Relaxed structures from a DFT study of the step SiH4(g) → SiH3* + H* (at the two atoms of one dimer (bare Si and bare C)) on clean Si(001)-2×1

They can include metastable forms, forms that only their symmetry keeps from distorting, and reference structures, such as a clean host or a free molecule. Many lattices were held, and may come from another functional. Learned potentials proposed many of the starting structures, and made any amorphous part.

A slab (1 C, 36 H and 112 Si atoms), relaxed in r2SCAN+rVV10 with the first 64 atoms held:
149
Lattice="15.3748 0 0 0 15.3748 0 0 0 21" pbc="T T F"
H 1.922 0.789 4.75
H 5.766 0.789 4.75
H 9.609 0.789 4.75
H 13.453 0.789 4.75
H 1.922 3.055 4.75
H 5.766 3.055 4.75
H 9.609 3.055 4.75
H 13.453 3.055 4.75
H 1.922 4.633 4.75
H 5.766 4.633 4.75
H 9.609 4.633 4.75
H 13.453 4.633 4.75
H 1.922 6.899 4.75
H 5.766 6.899 4.75
H 9.609 6.899 4.75
H 13.453 6.899 4.75
H 1.922 8.476 4.75
H 5.766 8.476 4.75
H 9.609 8.476 4.75
H 13.453 8.476 4.75
H 1.922 10.742 4.75
H 5.766 10.742 4.75
H 9.609 10.742 4.75
H 13.453 10.742 4.75
H 1.922 12.32 4.75
H 5.766 12.32 4.75
H 9.609 12.32 4.75
H 13.453 12.32 4.75
H 1.922 14.586 4.75
H 5.766 14.586 4.75
H 9.609 14.586 4.75
H 13.453 14.586 4.75
Si 1.922 1.922 5.718
Si 5.766 1.922 5.718
Si 9.609 1.922 5.718
Si 13.453 1.922 5.718
Si 1.922 5.766 5.718
Si 5.766 5.766 5.718
Si 9.609 5.766 5.718
Si 13.453 5.766 5.718
Si 1.922 9.609 5.718
Si 5.766 9.609 5.718
Si 9.609 9.609 5.718
Si 13.453 9.609 5.718
Si 1.922 13.453 5.718
Si 5.766 13.453 5.718
Si 9.609 13.453 5.718
Si 13.453 13.453 5.718
Si 0 1.922 7.077
Si 3.844 1.922 7.077
Si 7.687 1.922 7.077
Si 11.531 1.922 7.077
Si 0 5.766 7.077
Si 3.844 5.766 7.077
Si 7.687 5.766 7.077
Si 11.531 5.766 7.077
Si 0 9.609 7.077
Si 3.844 9.609 7.077
Si 7.687 9.609 7.077
Si 11.531 9.609 7.077
Si 0 13.453 7.077
Si 3.844 13.453 7.077
Si 7.687 13.453 7.077
Si 11.531 13.453 7.077
Si 3.907 0 8.433
Si 7.675 0 8.439
Si 11.588 0 8.436
Si 15.352 0 8.439
Si 3.869 3.848 8.445
Si 7.624 3.844 8.433
Si 11.558 3.841 8.428
Si 15.306 3.85 8.441
Si 3.906 7.687 8.432
Si 7.644 7.687 8.409
Si 11.601 7.687 8.413
Si 15.372 7.687 8.426
Si 3.869 11.526 8.445
Si 7.624 11.531 8.433
Si 11.557 11.533 8.428
Si 15.306 11.525 8.441
Si 9.622 7.688 9.617
Si 1.951 0 9.688
Si 9.639 0 9.706
Si 1.891 3.847 9.692
Si 9.592 3.817 9.67
Si 1.956 7.687 9.695
Si 1.891 11.527 9.692
Si 9.591 11.557 9.67
Si 5.795 0 9.894
Si 13.47 0 9.899
Si 5.751 3.86 9.913
Si 13.412 3.861 9.91
Si 5.79 7.688 9.892
Si 13.492 7.688 9.862
Si 5.751 11.515 9.913
Si 13.411 11.514 9.91
Si 9.563 5.763 10.916
Si 9.562 9.613 10.917
Si 1.921 1.922 11.014
Si 9.612 1.923 11.028
Si 1.917 5.766 11.023
Si 1.917 9.608 11.024
Si 1.92 13.452 11.013
Si 9.612 13.452 11.027
Si 5.767 1.925 11.305
Si 13.446 1.931 11.305
Si 5.798 5.792 11.33
Si 13.423 5.811 11.311
Si 5.798 9.582 11.33
Si 13.422 9.564 11.311
Si 13.445 13.444 11.306
Si 5.767 13.45 11.305
Si 3.734 1.819 12.55
Si 0.104 2.03 12.547
Si 7.881 5.752 12.537
Si 11.317 6.044 12.455
Si 11.317 9.331 12.456
Si 7.88 9.622 12.539
Si 0.104 13.343 12.547
Si 3.733 13.558 12.55
Si 11.417 1.883 12.561
Si 7.797 2.03 12.556
Si 0.091 5.669 12.556
Si 3.743 5.88 12.558
Si 3.744 9.497 12.557
Si 0.09 9.704 12.556
Si 7.798 13.343 12.555
Si 11.416 13.493 12.561
Si 0.985 -0.001 13.282
Si 8.681 -0.001 13.286
Si 2.852 3.851 13.284
Si 10.525 3.962 13.307
Si 0.989 7.687 13.296
Si 10.523 11.414 13.308
Si 2.852 11.525 13.284
C 10.801 7.687 13.361
Si 8.815 7.686 13.581
Si 8.312 3.89 13.947
Si 8.311 11.484 13.948
Si 3.209 0.001 14.004
Si 10.899 0 13.971
Si 0.623 3.846 14.004
Si 3.212 7.688 14.018
Si 0.623 11.527 14.003
H 8.566 7.685 15.049
Si 11.726 7.692 15.021
H 12.563 6.465 15.134
H 12.646 8.862 15.076
H 10.809 7.754 16.182

A slab (1 C, 36 H and 112 Si atoms), relaxed in rev-vdW-DF2 with the first 64 atoms held:
149
Lattice="15.3748 0 0 0 15.3748 0 0 0 21" pbc="T T F"
H 1.922 0.789 4.75
H 5.766 0.789 4.75
H 9.609 0.789 4.75
H 13.453 0.789 4.75
H 1.922 3.055 4.75
H 5.766 3.055 4.75
H 9.609 3.055 4.75
H 13.453 3.055 4.75
H 1.922 4.633 4.75
H 5.766 4.633 4.75
H 9.609 4.633 4.75
H 13.453 4.633 4.75
H 1.922 6.899 4.75
H 5.766 6.899 4.75
H 9.609 6.899 4.75
H 13.453 6.899 4.75
H 1.922 8.476 4.75
H 5.766 8.476 4.75
H 9.609 8.476 4.75
H 13.453 8.476 4.75
H 1.922 10.742 4.75
H 5.766 10.742 4.75
H 9.609 10.742 4.75
H 13.453 10.742 4.75
H 1.922 12.32 4.75
H 5.766 12.32 4.75
H 9.609 12.32 4.75
H 13.453 12.32 4.75
H 1.922 14.586 4.75
H 5.766 14.586 4.75
H 9.609 14.586 4.75
H 13.453 14.586 4.75
Si 1.922 1.922 5.718
Si 5.766 1.922 5.718
Si 9.609 1.922 5.718
Si 13.453 1.922 5.718
Si 1.922 5.766 5.718
Si 5.766 5.766 5.718
Si 9.609 5.766 5.718
Si 13.453 5.766 5.718
Si 1.922 9.609 5.718
Si 5.766 9.609 5.718
Si 9.609 9.609 5.718
Si 13.453 9.609 5.718
Si 1.922 13.453 5.718
Si 5.766 13.453 5.718
Si 9.609 13.453 5.718
Si 13.453 13.453 5.718
Si 0 1.922 7.077
Si 3.844 1.922 7.077
Si 7.687 1.922 7.077
Si 11.531 1.922 7.077
Si 0 5.766 7.077
Si 3.844 5.766 7.077
Si 7.687 5.766 7.077
Si 11.531 5.766 7.077
Si 0 9.609 7.077
Si 3.844 9.609 7.077
Si 7.687 9.609 7.077
Si 11.531 9.609 7.077
Si 0 13.453 7.077
Si 3.844 13.453 7.077
Si 7.687 13.453 7.077
Si 11.531 13.453 7.077
Si 3.906 0 8.445
Si 11.586 0 8.449
Si 7.621 3.843 8.443
Si 11.559 3.841 8.437
Si 0 7.687 8.435
Si 3.907 7.687 8.445
Si 7.647 7.687 8.423
Si 11.601 7.687 8.427
Si 7.621 11.532 8.443
Si 11.559 11.533 8.437
Si 7.675 0 8.451
Si 15.351 0 8.45
Si 3.868 3.848 8.454
Si 15.306 3.85 8.453
Si 3.868 11.527 8.454
Si 15.306 11.525 8.453
Si 9.624 7.688 9.649
Si 1.948 0.001 9.713
Si 9.637 0 9.735
Si 1.892 3.847 9.715
Si 9.592 3.811 9.687
Si 1.957 7.688 9.72
Si 1.893 11.528 9.715
Si 9.592 11.563 9.687
Si 5.795 0 9.911
Si 13.469 0 9.919
Si 5.747 3.86 9.931
Si 13.411 3.861 9.928
Si 5.791 7.688 9.912
Si 13.495 7.688 9.878
Si 5.747 11.515 9.931
Si 13.411 11.514 9.928
Si 1.918 1.923 11.049
Si 9.558 5.752 10.951
Si 9.557 9.623 10.951
Si 1.919 13.452 11.048
Si 9.608 1.925 11.066
Si 1.918 5.765 11.058
Si 1.918 9.61 11.059
Si 9.608 13.45 11.065
Si 5.767 1.925 11.328
Si 13.444 1.932 11.332
Si 13.428 5.812 11.334
Si 13.427 9.563 11.333
Si 13.444 13.443 11.333
Si 5.767 13.45 11.329
Si 5.797 5.79 11.357
Si 5.797 9.585 11.356
Si 11.326 6.042 12.492
Si 11.325 9.335 12.492
Si 3.739 1.809 12.59
Si 11.419 1.882 12.605
Si 0.097 2.041 12.591
Si 7.788 2.045 12.6
Si 0.088 5.66 12.597
Si 7.873 5.731 12.582
Si 3.748 5.888 12.6
Si 3.749 9.489 12.6
Si 7.872 9.643 12.582
Si 0.087 9.714 12.597
Si 0.098 13.333 12.59
Si 7.789 13.329 12.6
Si 11.419 13.495 12.605
Si 3.738 13.567 12.59
Si 0.984 -0.001 13.324
Si 8.673 0 13.324
Si 2.851 3.85 13.328
Si 0.991 7.687 13.34
Si 2.851 11.526 13.327
Si 10.51 3.964 13.362
C 10.779 7.688 13.385
Si 10.509 11.413 13.362
Si 8.795 7.687 13.608
Si 3.224 0.001 14.087
Si 10.909 0.001 14.055
Si 0.605 3.847 14.091
Si 8.276 3.89 14.058
Si 3.229 7.688 14.104
Si 0.606 11.527 14.09
Si 8.276 11.485 14.059
H 13.073 7.692 14.933
H 8.578 7.687 15.099
Si 11.581 7.688 15.102
H 11.189 6.461 15.861
H 11.184 8.912 15.864

A slab (1 C, 36 H and 112 Si atoms), relaxed in PBEsol with the first 64 atoms held:
149
Lattice="15.3748 0 0 0 15.3748 0 0 0 21" pbc="T T F"
H 1.922 0.789 4.75
H 5.766 0.789 4.75
H 9.609 0.789 4.75
H 13.453 0.789 4.75
H 1.922 3.055 4.75
H 5.766 3.055 4.75
H 9.609 3.055 4.75
H 13.453 3.055 4.75
H 1.922 4.633 4.75
H 5.766 4.633 4.75
H 9.609 4.633 4.75
H 13.453 4.633 4.75
H 1.922 6.899 4.75
H 5.766 6.899 4.75
H 9.609 6.899 4.75
H 13.453 6.899 4.75
H 1.922 8.476 4.75
H 5.766 8.476 4.75
H 9.609 8.476 4.75
H 13.453 8.476 4.75
H 1.922 10.742 4.75
H 5.766 10.742 4.75
H 9.609 10.742 4.75
H 13.453 10.742 4.75
H 1.922 12.32 4.75
H 5.766 12.32 4.75
H 9.609 12.32 4.75
H 13.453 12.32 4.75
H 1.922 14.586 4.75
H 5.766 14.586 4.75
H 9.609 14.586 4.75
H 13.453 14.586 4.75
Si 1.922 1.922 5.718
Si 5.766 1.922 5.718
Si 9.609 1.922 5.718
Si 13.453 1.922 5.718
Si 1.922 5.766 5.718
Si 5.766 5.766 5.718
Si 9.609 5.766 5.718
Si 13.453 5.766 5.718
Si 1.922 9.609 5.718
Si 5.766 9.609 5.718
Si 9.609 9.609 5.718
Si 13.453 9.609 5.718
Si 1.922 13.453 5.718
Si 5.766 13.453 5.718
Si 9.609 13.453 5.718
Si 13.453 13.453 5.718
Si 0 1.922 7.077
Si 3.844 1.922 7.077
Si 7.687 1.922 7.077
Si 11.531 1.922 7.077
Si 0 5.766 7.077
Si 3.844 5.766 7.077
Si 7.687 5.766 7.077
Si 11.531 5.766 7.077
Si 0 9.609 7.077
Si 3.844 9.609 7.077
Si 7.687 9.609 7.077
Si 11.531 9.609 7.077
Si 0 13.453 7.077
Si 3.844 13.453 7.077
Si 7.687 13.453 7.077
Si 11.531 13.453 7.077
Si 3.911 0 8.433
Si 7.675 0 8.438
Si 11.589 0 8.438
Si 15.35 0 8.438
Si 3.868 3.848 8.442
Si 7.615 3.844 8.432
Si 11.559 3.842 8.425
Si 15.3 3.85 8.441
Si 0.002 7.687 8.424
Si 3.915 7.687 8.432
Si 7.65 7.687 8.413
Si 11.608 7.687 8.415
Si 3.868 11.526 8.443
Si 7.615 11.531 8.432
Si 11.558 11.533 8.425
Si 15.299 11.525 8.441
Si 9.631 7.688 9.628
Si 1.951 0 9.687
Si 9.637 0 9.71
Si 1.889 3.847 9.69
Si 9.589 3.81 9.662
Si 1.961 7.688 9.694
Si 1.889 11.527 9.69
Si 9.588 11.565 9.661
Si 5.799 0 9.892
Si 13.472 0.001 9.899
Si 5.744 3.86 9.913
Si 13.407 3.863 9.909
Si 5.796 7.688 9.893
Si 13.499 7.688 9.86
Si 5.743 11.515 9.913
Si 13.406 11.513 9.909
Si 9.56 5.749 10.919
Si 9.558 9.626 10.92
Si 1.919 1.923 11.016
Si 9.606 1.924 11.032
Si 1.918 5.766 11.025
Si 1.918 9.609 11.026
Si 1.918 13.452 11.015
Si 9.605 13.451 11.031
Si 5.765 1.925 11.298
Si 13.443 1.932 11.3
Si 5.797 5.791 11.326
Si 13.425 5.813 11.305
Si 5.797 9.584 11.326
Si 13.424 9.563 11.305
Si 13.442 13.443 11.301
Si 5.765 13.451 11.298
Si 3.736 1.801 12.546
Si 0.098 2.048 12.545
Si 0.088 5.652 12.55
Si 7.873 5.725 12.538
Si 11.325 6.05 12.456
Si 11.323 9.327 12.455
Si 7.872 9.649 12.541
Si 0.099 13.327 12.543
Si 3.735 13.576 12.546
Si 11.416 1.875 12.555
Si 7.789 2.053 12.553
Si 3.746 5.896 12.554
Si 3.747 9.48 12.554
Si 0.087 9.722 12.552
Si 7.789 13.321 12.553
Si 11.414 13.502 12.556
Si 0.995 0 13.23
Si 8.683 0 13.222
Si 2.84 3.851 13.233
Si 0.999 7.687 13.247
Si 2.841 11.526 13.233
Si 10.496 3.966 13.263
C 10.766 7.689 13.33
Si 10.493 11.411 13.264
Si 8.797 7.687 13.543
Si 3.204 0.001 14.027
Si 10.886 0.001 13.978
Si 0.626 3.848 14.025
Si 8.295 3.888 13.992
Si 3.207 7.688 14.04
Si 0.627 11.528 14.024
Si 8.292 11.488 13.994
H 8.593 7.684 15.038
H 12.996 7.732 14.971
Si 11.496 7.7 15.072
H 11.09 6.462 15.814
H 11.039 8.918 15.817
